Relaxed point defects in MgTaN2 (I41/amd)

Each is one defect in a periodic cell, named by the atoms that it adds and removes. Nearby atoms may have rearranged, and its site needn't be the most stable one. Unless it was free, the lattice is the bulk crystal's, which may come from another functional.

One interstitial H atom (HMg10N20Ta10), relaxed in r2SCAN with the lattice free:
41
Lattice="4.2896 12.9424 0.0241 6.4178 19.4107 -4.3877 -0.0216 21.5778 0.0134" pbc="T T T"
N 6.431 21.529 -4.362
N 6.425 30.166 -4.366
Mg 6.434 36.654 -4.363
Mg 6.433 23.7 -4.331
Ta 8.594 30.174 -4.347
Mg 6.41 32.342 -4.333
N 8.573 36.624 -4.334
N 6.432 38.822 -4.339
N 8.556 45.293 -4.313
Mg 6.492 28.053 -4.227
Mg 6.303 34.529 -2.28
Ta 4.302 15.143 -2.161
Ta 4.311 19.228 -2.206
Mg 6.437 21.549 -2.174
N 4.316 21.579 -2.219
N 6.424 23.711 -2.172
Ta 4.309 23.846 -2.15
Mg 6.461 25.863 -2.171
Ta 4.273 28 -2.185
N 6.435 28.037 -2.171
N 4.274 30.222 -2.175
N 6.446 32.343 -2.169
N 4.252 34.472 -2.213
N 6.445 36.677 -2.167
N 6.412 40.942 -2.193
N 4.294 17.213 -2.105
N 4.296 25.873 -2.126
Mg 6.403 30.201 -2.15
Ta 4.257 32.32 -2.113
Mg 6.438 38.802 -2.145
H 3.641 21.249 -1.526
Ta 2.143 15.069 -0.071
N 2.176 21.579 -0.067
N 0.013 6.485 -0.003
N 2.174 8.573 -0.005
N 2.153 12.96 0.005
Ta 2.159 19.453 0.018
Ta 2.134 23.658 0.006
N 4.286 28.035 0.025
Ta 2.134 28.057 -0.03
Mg 4.279 34.506 0.029
